Relaxed structures from a DFT study of AlH(hfac) adsorbed on Ir(111)

They can include metastable forms and reference structures, such as a clean host or a free molecule. Learned potentials proposed many of the starting structures, and made any amorphous part.

A slab (AlC5F6H2Ir150O2), relaxed in rev-vdW-DF2 with the first 100 atoms held:
166
Lattice="13.643 0 0 -6.8215 11.8152 0 0 0 30" pbc="T T F"
Ir 1.364 0.788 6
Ir 4.093 0.788 6
Ir 6.821 0.788 6
Ir 9.55 0.788 6
Ir 12.279 0.788 6
Ir 0 3.151 6
Ir 2.729 3.151 6
Ir 5.457 3.151 6
Ir 8.186 3.151 6
Ir 10.914 3.151 6
Ir -1.364 5.514 6
Ir 1.364 5.514 6
Ir 4.093 5.514 6
Ir 6.822 5.514 6
Ir 9.55 5.514 6
Ir -2.729 7.877 6
Ir 0 7.877 6
Ir 2.729 7.877 6
Ir 5.457 7.877 6
Ir 8.186 7.877 6
Ir -4.093 10.24 6
Ir -1.364 10.24 6
Ir 1.364 10.24 6
Ir 4.093 10.24 6
Ir 6.822 10.24 6
Ir 0 0 8.228
Ir 2.729 0 8.228
Ir 5.457 0 8.228
Ir 8.186 0 8.228
Ir 10.914 0 8.228
Ir -1.364 2.363 8.228
Ir 1.364 2.363 8.228
Ir 4.093 2.363 8.228
Ir 6.822 2.363 8.228
Ir 9.55 2.363 8.228
Ir -2.729 4.726 8.228
Ir 0 4.726 8.228
Ir 2.729 4.726 8.228
Ir 5.457 4.726 8.228
Ir 8.186 4.726 8.228
Ir -4.093 7.089 8.228
Ir -1.364 7.089 8.228
Ir 1.364 7.089 8.228
Ir 4.093 7.089 8.228
Ir 6.821 7.089 8.228
Ir -5.457 9.452 8.228
Ir -2.729 9.452 8.228
Ir 0 9.452 8.228
Ir 2.729 9.452 8.228
Ir 5.457 9.452 8.228
Ir 0 1.575 10.456
Ir 2.729 1.575 10.456
Ir 5.457 1.575 10.456
Ir 8.186 1.575 10.456
Ir 10.914 1.575 10.456
Ir -1.364 3.938 10.456
Ir 1.364 3.938 10.456
Ir 4.093 3.938 10.456
Ir 6.822 3.938 10.456
Ir 9.55 3.938 10.456
Ir -2.729 6.301 10.456
Ir 0 6.301 10.456
Ir 2.729 6.301 10.456
Ir 5.457 6.301 10.456
Ir 8.186 6.301 10.456
Ir -4.093 8.665 10.456
Ir -1.364 8.665 10.456
Ir 1.364 8.665 10.456
Ir 4.093 8.665 10.456
Ir 6.821 8.665 10.456
Ir -5.457 11.027 10.456
Ir -2.729 11.027 10.456
Ir 0 11.027 10.456
Ir 2.729 11.027 10.456
Ir 5.457 11.027 10.456
Ir 1.364 0.788 12.684
Ir 4.093 0.788 12.684
Ir 6.821 0.788 12.684
Ir 9.55 0.788 12.684
Ir 12.279 0.788 12.684
Ir 0 3.151 12.684
Ir 2.729 3.151 12.684
Ir 5.457 3.151 12.684
Ir 8.186 3.151 12.684
Ir 10.914 3.151 12.684
Ir -1.364 5.514 12.684
Ir 1.364 5.514 12.684
Ir 4.093 5.514 12.684
Ir 6.822 5.514 12.684
Ir 9.55 5.514 12.684
Ir -2.729 7.877 12.684
Ir 0 7.877 12.684
Ir 2.729 7.877 12.684
Ir 5.457 7.877 12.684
Ir 8.186 7.877 12.684
Ir -4.093 10.24 12.684
Ir -1.364 10.24 12.684
Ir 1.364 10.24 12.684
Ir 4.093 10.24 12.684
Ir 6.822 10.24 12.684
Ir 2.726 0.003 14.896
Ir 5.46 0.001 14.886
Ir 8.192 0 14.897
Ir 13.632 0.007 14.933
Ir 1.347 2.361 14.92
Ir 4.095 2.365 14.893
Ir 6.827 2.365 14.884
Ir 9.573 2.36 14.927
Ir -2.717 4.715 14.914
Ir -0.007 4.705 14.918
Ir 2.721 4.72 14.905
Ir 5.46 4.73 14.892
Ir 8.195 4.722 14.897
Ir -1.361 7.08 14.896
Ir 1.365 7.082 14.897
Ir 4.098 7.091 14.899
Ir 6.82 7.092 14.898
Ir 9.552 7.081 14.892
Ir -2.727 9.449 14.889
Ir 0.005 9.448 14.895
Ir 2.738 9.446 14.887
Ir 5.457 9.487 14.947
Ir 8.179 9.454 14.896
Ir 4.113 11.808 14.9
Ir -1.35 2.347 14.953
Ir 10.825 1.54 17.093
Ir 2.78 1.598 17.061
Ir 5.467 1.571 17.077
Ir 8.154 1.585 17.069
Ir 1.394 3.948 17.09
Ir 4.107 3.944 17.078
Ir 6.814 3.94 17.079
Ir 9.515 3.951 17.082
Ir -2.749 6.333 17.075
Ir 0.023 6.332 17.078
Ir 2.734 6.307 17.088
Ir 5.46 6.296 17.079
Ir 8.177 6.312 17.083
Ir 4.079 8.643 17.086
Ir 6.83 8.648 17.085
Ir -4.083 8.655 17.074
Ir -1.365 8.671 17.077
Ir 1.363 8.658 17.076
Ir -5.427 10.975 17.053
Ir -2.704 11.019 17.061
Ir -0.005 11.026 17.074
Ir 2.693 10.991 17.054
Ir -1.375 4.038 17.238
Ir 0.146 1.514 17.3
Ir 5.447 11.016 17.42
H -1.336 4.51 18.813
Al -1.42 2.555 19.099
O 11.016 1.173 19.261
C 4.761 11.702 19.346
C 6.191 11.543 19.406
C 0.248 0.967 19.456
F -4.699 11.258 19.723
H 6.563 10.644 19.908
F 2.534 1.588 19.951
F 2.602 10.85 19.952
C 1.595 0.635 20.138
O -0.257 2.017 20.263
F 4.335 9.558 20.312
C 3.915 10.84 20.281
F 1.411 0.506 21.468
F 4.01 11.333 21.541

A slab (AlC5F6H2Ir150O2), relaxed in rev-vdW-DF2 with the first 100 atoms held:
166
Lattice="13.643 0 0 -6.8215 11.8152 0 0 0 30" pbc="T T F"
Ir 1.364 0.788 6
Ir 4.093 0.788 6
Ir 6.821 0.788 6
Ir 9.55 0.788 6
Ir 12.279 0.788 6
Ir 0 3.151 6
Ir 2.729 3.151 6
Ir 5.457 3.151 6
Ir 8.186 3.151 6
Ir 10.914 3.151 6
Ir -1.364 5.514 6
Ir 1.364 5.514 6
Ir 4.093 5.514 6
Ir 6.822 5.514 6
Ir 9.55 5.514 6
Ir -2.729 7.877 6
Ir 0 7.877 6
Ir 2.729 7.877 6
Ir 5.457 7.877 6
Ir 8.186 7.877 6
Ir -4.093 10.24 6
Ir -1.364 10.24 6
Ir 1.364 10.24 6
Ir 4.093 10.24 6
Ir 6.822 10.24 6
Ir 0 0 8.228
Ir 2.729 0 8.228
Ir 5.457 0 8.228
Ir 8.186 0 8.228
Ir 10.914 0 8.228
Ir -1.364 2.363 8.228
Ir 1.364 2.363 8.228
Ir 4.093 2.363 8.228
Ir 6.822 2.363 8.228
Ir 9.55 2.363 8.228
Ir -2.729 4.726 8.228
Ir 0 4.726 8.228
Ir 2.729 4.726 8.228
Ir 5.457 4.726 8.228
Ir 8.186 4.726 8.228
Ir -4.093 7.089 8.228
Ir -1.364 7.089 8.228
Ir 1.364 7.089 8.228
Ir 4.093 7.089 8.228
Ir 6.821 7.089 8.228
Ir -5.457 9.452 8.228
Ir -2.729 9.452 8.228
Ir 0 9.452 8.228
Ir 2.729 9.452 8.228
Ir 5.457 9.452 8.228
Ir 0 1.575 10.456
Ir 2.729 1.575 10.456
Ir 5.457 1.575 10.456
Ir 8.186 1.575 10.456
Ir 10.914 1.575 10.456
Ir -1.364 3.938 10.456
Ir 1.364 3.938 10.456
Ir 4.093 3.938 10.456
Ir 6.822 3.938 10.456
Ir 9.55 3.938 10.456
Ir -2.729 6.301 10.456
Ir 0 6.301 10.456
Ir 2.729 6.301 10.456
Ir 5.457 6.301 10.456
Ir 8.186 6.301 10.456
Ir -4.093 8.665 10.456
Ir -1.364 8.665 10.456
Ir 1.364 8.665 10.456
Ir 4.093 8.665 10.456
Ir 6.821 8.665 10.456
Ir -5.457 11.027 10.456
Ir -2.729 11.027 10.456
Ir 0 11.027 10.456
Ir 2.729 11.027 10.456
Ir 5.457 11.027 10.456
Ir 1.364 0.788 12.684
Ir 4.093 0.788 12.684
Ir 6.821 0.788 12.684
Ir 9.55 0.788 12.684
Ir 12.279 0.788 12.684
Ir 0 3.151 12.684
Ir 2.729 3.151 12.684
Ir 5.457 3.151 12.684
Ir 8.186 3.151 12.684
Ir 10.914 3.151 12.684
Ir -1.364 5.514 12.684
Ir 1.364 5.514 12.684
Ir 4.093 5.514 12.684
Ir 6.822 5.514 12.684
Ir 9.55 5.514 12.684
Ir -2.729 7.877 12.684
Ir 0 7.877 12.684
Ir 2.729 7.877 12.684
Ir 5.457 7.877 12.684
Ir 8.186 7.877 12.684
Ir -4.093 10.24 12.684
Ir -1.364 10.24 12.684
Ir 1.364 10.24 12.684
Ir 4.093 10.24 12.684
Ir 6.822 10.24 12.684
Ir 0.001 0.001 14.898
Ir 2.736 0 14.902
Ir -1.361 2.379 14.873
Ir 1.363 2.362 14.896
Ir 4.091 2.362 14.891
Ir 6.825 2.37 14.888
Ir 9.553 2.357 14.924
Ir -0.01 4.727 14.908
Ir 2.725 4.729 14.892
Ir 5.46 4.727 14.895
Ir 8.209 4.712 14.928
Ir 10.898 4.709 14.931
Ir -4.087 7.082 14.905
Ir -1.364 7.09 14.913
Ir 1.362 7.098 14.902
Ir 4.093 7.091 14.9
Ir 6.828 7.084 14.907
Ir -5.451 9.449 14.897
Ir -2.719 9.451 14.902
Ir 0.004 9.472 14.915
Ir 2.725 9.468 14.921
Ir 5.458 9.453 14.896
Ir -1.351 11.807 14.911
Ir 1.372 11.802 14.909
Ir 4.082 11.811 14.925
Ir 8.082 1.585 17.031
Ir 0.005 1.579 17.076
Ir 2.717 1.58 17.08
Ir 5.405 1.596 17.058
Ir 10.992 1.552 17.082
Ir -1.342 3.938 17.087
Ir 1.365 3.939 17.083
Ir 4.077 3.946 17.08
Ir 6.784 3.964 17.072
Ir -2.722 6.319 17.095
Ir 0.003 6.301 17.089
Ir 2.727 6.3 17.084
Ir 5.447 6.305 17.084
Ir 8.182 6.314 17.088
Ir 1.352 8.637 17.075
Ir 4.109 8.646 17.078
Ir -4.092 8.67 17.087
Ir -1.365 8.673 17.094
Ir 6.833 8.659 17.083
Ir -5.441 11.024 17.082
Ir -2.729 11.022 17.085
Ir 5.492 11.019 17.078
Ir 2.782 10.973 17.226
Ir 9.541 3.962 17.341
Ir 0.016 11.067 17.263
Al 9.6 2.036 19.032
H 9.481 4.153 18.97
O 7.887 1.301 19.136
C 0.78 11.699 19.186
C 2.061 10.919 19.363
H 1.901 9.857 19.572
C 3.181 11.458 20.058
F 5.498 0.393 20.228
O 10.276 0.893 20.274
F 3.992 9.22 20.395
F 5.459 10.843 20.412
C -0.189 11.495 20.359
F -0.516 10.191 20.5
C 4.192 10.512 20.728
F 7.221 0.074 21.527
F 4.053 10.621 22.07

A slab (AlC5F6H2Ir150O2), relaxed in rev-vdW-DF2 with the first 100 atoms held:
166
Lattice="13.643 0 0 -6.8215 11.8152 0 0 0 30" pbc="T T F"
Ir 1.364 0.788 6
Ir 4.093 0.788 6
Ir 6.821 0.788 6
Ir 9.55 0.788 6
Ir 12.279 0.788 6
Ir 0 3.151 6
Ir 2.729 3.151 6
Ir 5.457 3.151 6
Ir 8.186 3.151 6
Ir 10.914 3.151 6
Ir -1.364 5.514 6
Ir 1.364 5.514 6
Ir 4.093 5.514 6
Ir 6.822 5.514 6
Ir 9.55 5.514 6
Ir -2.729 7.877 6
Ir 0 7.877 6
Ir 2.729 7.877 6
Ir 5.457 7.877 6
Ir 8.186 7.877 6
Ir -4.093 10.24 6
Ir -1.364 10.24 6
Ir 1.364 10.24 6
Ir 4.093 10.24 6
Ir 6.822 10.24 6
Ir 0 0 8.228
Ir 2.729 0 8.228
Ir 5.457 0 8.228
Ir 8.186 0 8.228
Ir 10.914 0 8.228
Ir -1.364 2.363 8.228
Ir 1.364 2.363 8.228
Ir 4.093 2.363 8.228
Ir 6.822 2.363 8.228
Ir 9.55 2.363 8.228
Ir -2.729 4.726 8.228
Ir 0 4.726 8.228
Ir 2.729 4.726 8.228
Ir 5.457 4.726 8.228
Ir 8.186 4.726 8.228
Ir -4.093 7.089 8.228
Ir -1.364 7.089 8.228
Ir 1.364 7.089 8.228
Ir 4.093 7.089 8.228
Ir 6.821 7.089 8.228
Ir -5.457 9.452 8.228
Ir -2.729 9.452 8.228
Ir 0 9.452 8.228
Ir 2.729 9.452 8.228
Ir 5.457 9.452 8.228
Ir 0 1.575 10.456
Ir 2.729 1.575 10.456
Ir 5.457 1.575 10.456
Ir 8.186 1.575 10.456
Ir 10.914 1.575 10.456
Ir -1.364 3.938 10.456
Ir 1.364 3.938 10.456
Ir 4.093 3.938 10.456
Ir 6.822 3.938 10.456
Ir 9.55 3.938 10.456
Ir -2.729 6.301 10.456
Ir 0 6.301 10.456
Ir 2.729 6.301 10.456
Ir 5.457 6.301 10.456
Ir 8.186 6.301 10.456
Ir -4.093 8.665 10.456
Ir -1.364 8.665 10.456
Ir 1.364 8.665 10.456
Ir 4.093 8.665 10.456
Ir 6.821 8.665 10.456
Ir -5.457 11.027 10.456
Ir -2.729 11.027 10.456
Ir 0 11.027 10.456
Ir 2.729 11.027 10.456
Ir 5.457 11.027 10.456
Ir 1.364 0.788 12.684
Ir 4.093 0.788 12.684
Ir 6.821 0.788 12.684
Ir 9.55 0.788 12.684
Ir 12.279 0.788 12.684
Ir 0 3.151 12.684
Ir 2.729 3.151 12.684
Ir 5.457 3.151 12.684
Ir 8.186 3.151 12.684
Ir 10.914 3.151 12.684
Ir -1.364 5.514 12.684
Ir 1.364 5.514 12.684
Ir 4.093 5.514 12.684
Ir 6.822 5.514 12.684
Ir 9.55 5.514 12.684
Ir -2.729 7.877 12.684
Ir 0 7.877 12.684
Ir 2.729 7.877 12.684
Ir 5.457 7.877 12.684
Ir 8.186 7.877 12.684
Ir -4.093 10.24 12.684
Ir -1.364 10.24 12.684
Ir 1.364 10.24 12.684
Ir 4.093 10.24 12.684
Ir 6.822 10.24 12.684
Ir 2.74 0.004 14.9
Ir 5.464 0.001 14.912
Ir -1.364 2.361 14.896
Ir 1.371 2.358 14.888
Ir 4.097 2.382 14.92
Ir 6.818 2.365 14.9
Ir 9.55 2.361 14.896
Ir -2.729 4.726 14.895
Ir 0.002 4.729 14.906
Ir 2.737 4.709 14.874
Ir 5.448 4.734 14.938
Ir 8.181 4.729 14.902
Ir -4.09 7.092 14.898
Ir -1.358 7.093 14.89
Ir 1.37 7.097 14.927
Ir 4.099 7.083 14.939
Ir 6.808 7.085 14.918
Ir -5.456 9.449 14.904
Ir 0.016 9.446 14.907
Ir 2.728 9.441 14.927
Ir 5.462 9.445 14.888
Ir -2.717 9.455 14.903
Ir 1.368 11.805 14.903
Ir 4.093 11.806 14.905
Ir 6.823 11.809 14.9
Ir 2.663 6.228 17.032
Ir 0 1.572 17.077
Ir 2.729 1.574 17.086
Ir 5.461 1.579 17.087
Ir 8.187 1.578 17.085
Ir 10.915 1.583 17.081
Ir -1.375 3.935 17.081
Ir 1.334 3.896 17.058
Ir 6.85 3.913 17.078
Ir 9.556 3.939 17.081
Ir -2.732 6.302 17.082
Ir -0.042 6.301 17.082
Ir 8.204 6.305 17.077
Ir -4.073 8.672 17.084
Ir -1.358 8.661 17.088
Ir 6.866 8.688 17.077
Ir -5.441 11.04 17.086
Ir -2.725 11.029 17.084
Ir 0.004 11.03 17.093
Ir 2.712 11.062 17.088
Ir 5.485 11.059 17.077
Ir 4.072 3.966 17.244
Ir 5.524 6.311 17.227
Ir 1.36 8.661 17.239
Ir 4.135 8.741 17.163
H 4.551 9.217 18.644
O 2.793 5.85 19.129
Al 2.931 7.721 19.091
C 3.892 4.915 19.173
C 5.194 5.656 19.365
H 6.049 5.001 19.566
C 5.239 6.868 20.111
F 2.422 3.311 20.197
C 3.598 3.953 20.334
F 7.595 6.521 20.449
O 4.262 7.677 20.361
F 4.577 3.03 20.464
F 6.857 8.58 20.474
C 6.551 7.304 20.787
F 3.541 4.644 21.511
F 6.391 7.231 22.127

A slab (AlC5F6H2Ir150O2), relaxed in rev-vdW-DF2 with the first 100 atoms held:
166
Lattice="13.643 0 0 -6.8215 11.8152 0 0 0 30" pbc="T T F"
Ir 1.364 0.788 6
Ir 4.093 0.788 6
Ir 6.821 0.788 6
Ir 9.55 0.788 6
Ir 12.279 0.788 6
Ir 0 3.151 6
Ir 2.729 3.151 6
Ir 5.457 3.151 6
Ir 8.186 3.151 6
Ir 10.914 3.151 6
Ir -1.364 5.514 6
Ir 1.364 5.514 6
Ir 4.093 5.514 6
Ir 6.822 5.514 6
Ir 9.55 5.514 6
Ir -2.729 7.877 6
Ir 0 7.877 6
Ir 2.729 7.877 6
Ir 5.457 7.877 6
Ir 8.186 7.877 6
Ir -4.093 10.24 6
Ir -1.364 10.24 6
Ir 1.364 10.24 6
Ir 4.093 10.24 6
Ir 6.822 10.24 6
Ir 0 0 8.228
Ir 2.729 0 8.228
Ir 5.457 0 8.228
Ir 8.186 0 8.228
Ir 10.914 0 8.228
Ir -1.364 2.363 8.228
Ir 1.364 2.363 8.228
Ir 4.093 2.363 8.228
Ir 6.822 2.363 8.228
Ir 9.55 2.363 8.228
Ir -2.729 4.726 8.228
Ir 0 4.726 8.228
Ir 2.729 4.726 8.228
Ir 5.457 4.726 8.228
Ir 8.186 4.726 8.228
Ir -4.093 7.089 8.228
Ir -1.364 7.089 8.228
Ir 1.364 7.089 8.228
Ir 4.093 7.089 8.228
Ir 6.821 7.089 8.228
Ir -5.457 9.452 8.228
Ir -2.729 9.452 8.228
Ir 0 9.452 8.228
Ir 2.729 9.452 8.228
Ir 5.457 9.452 8.228
Ir 0 1.575 10.456
Ir 2.729 1.575 10.456
Ir 5.457 1.575 10.456
Ir 8.186 1.575 10.456
Ir 10.914 1.575 10.456
Ir -1.364 3.938 10.456
Ir 1.364 3.938 10.456
Ir 4.093 3.938 10.456
Ir 6.822 3.938 10.456
Ir 9.55 3.938 10.456
Ir -2.729 6.301 10.456
Ir 0 6.301 10.456
Ir 2.729 6.301 10.456
Ir 5.457 6.301 10.456
Ir 8.186 6.301 10.456
Ir -4.093 8.665 10.456
Ir -1.364 8.665 10.456
Ir 1.364 8.665 10.456
Ir 4.093 8.665 10.456
Ir 6.821 8.665 10.456
Ir -5.457 11.027 10.456
Ir -2.729 11.027 10.456
Ir 0 11.027 10.456
Ir 2.729 11.027 10.456
Ir 5.457 11.027 10.456
Ir 1.364 0.788 12.684
Ir 4.093 0.788 12.684
Ir 6.821 0.788 12.684
Ir 9.55 0.788 12.684
Ir 12.279 0.788 12.684
Ir 0 3.151 12.684
Ir 2.729 3.151 12.684
Ir 5.457 3.151 12.684
Ir 8.186 3.151 12.684
Ir 10.914 3.151 12.684
Ir -1.364 5.514 12.684
Ir 1.364 5.514 12.684
Ir 4.093 5.514 12.684
Ir 6.822 5.514 12.684
Ir 9.55 5.514 12.684
Ir -2.729 7.877 12.684
Ir 0 7.877 12.684
Ir 2.729 7.877 12.684
Ir 5.457 7.877 12.684
Ir 8.186 7.877 12.684
Ir -4.093 10.24 12.684
Ir -1.364 10.24 12.684
Ir 1.364 10.24 12.684
Ir 4.093 10.24 12.684
Ir 6.822 10.24 12.684
Ir 0.011 0.005 14.898
Ir 2.731 0.003 14.928
Ir 5.45 0.006 14.902
Ir 8.186 -0.001 14.903
Ir -1.356 2.361 14.908
Ir 1.377 2.352 14.922
Ir 4.086 2.352 14.92
Ir 6.817 2.361 14.909
Ir 9.553 2.362 14.9
Ir -2.725 4.725 14.902
Ir 0.005 4.723 14.906
Ir 2.731 4.72 14.901
Ir 5.458 4.723 14.906
Ir 8.188 4.726 14.902
Ir -4.091 7.092 14.911
Ir -1.363 7.089 14.902
Ir 1.367 7.088 14.901
Ir 4.095 7.088 14.901
Ir 6.824 7.09 14.902
Ir -5.448 9.449 14.895
Ir -2.734 9.451 14.897
Ir 0 9.453 14.9
Ir 2.731 9.453 14.902
Ir 5.463 9.454 14.901
Ir 4.098 11.814 14.904
Ir -0.024 1.578 17.085
Ir 5.485 1.58 17.087
Ir 8.193 1.577 17.087
Ir 10.91 1.577 17.087
Ir -1.369 3.943 17.088
Ir 6.827 3.944 17.089
Ir 9.552 3.939 17.086
Ir 1.35 3.966 17.083
Ir 4.11 3.969 17.086
Ir -2.725 6.298 17.088
Ir -0.001 6.309 17.087
Ir 2.728 6.31 17.085
Ir 5.462 6.309 17.087
Ir 8.183 6.299 17.088
Ir -4.091 8.648 17.091
Ir -1.363 8.664 17.085
Ir 1.368 8.666 17.084
Ir 4.091 8.666 17.084
Ir 6.819 8.662 17.089
Ir -5.501 10.992 17.112
Ir -2.685 10.995 17.113
Ir 0.005 11.027 17.085
Ir 2.73 11.026 17.087
Ir 5.455 11.028 17.087
Ir 2.73 1.643 17.252
H 2.738 1.996 18.845
Al -4.114 11.787 19.085
O -5.449 11.639 20.347
O -2.803 11.536 20.354
F 6.158 9.938 21.244
F -0.906 9.689 21.258
C -2.952 10.856 21.434
C -5.361 10.952 21.428
C -4.174 10.487 21.998
C -1.624 10.462 22.096
C 6.924 10.664 22.083
F 13.104 0.004 22.351
F -0.902 11.564 22.381
H -4.199 9.902 22.912
F -1.82 9.776 23.243
F 7.059 9.976 23.237
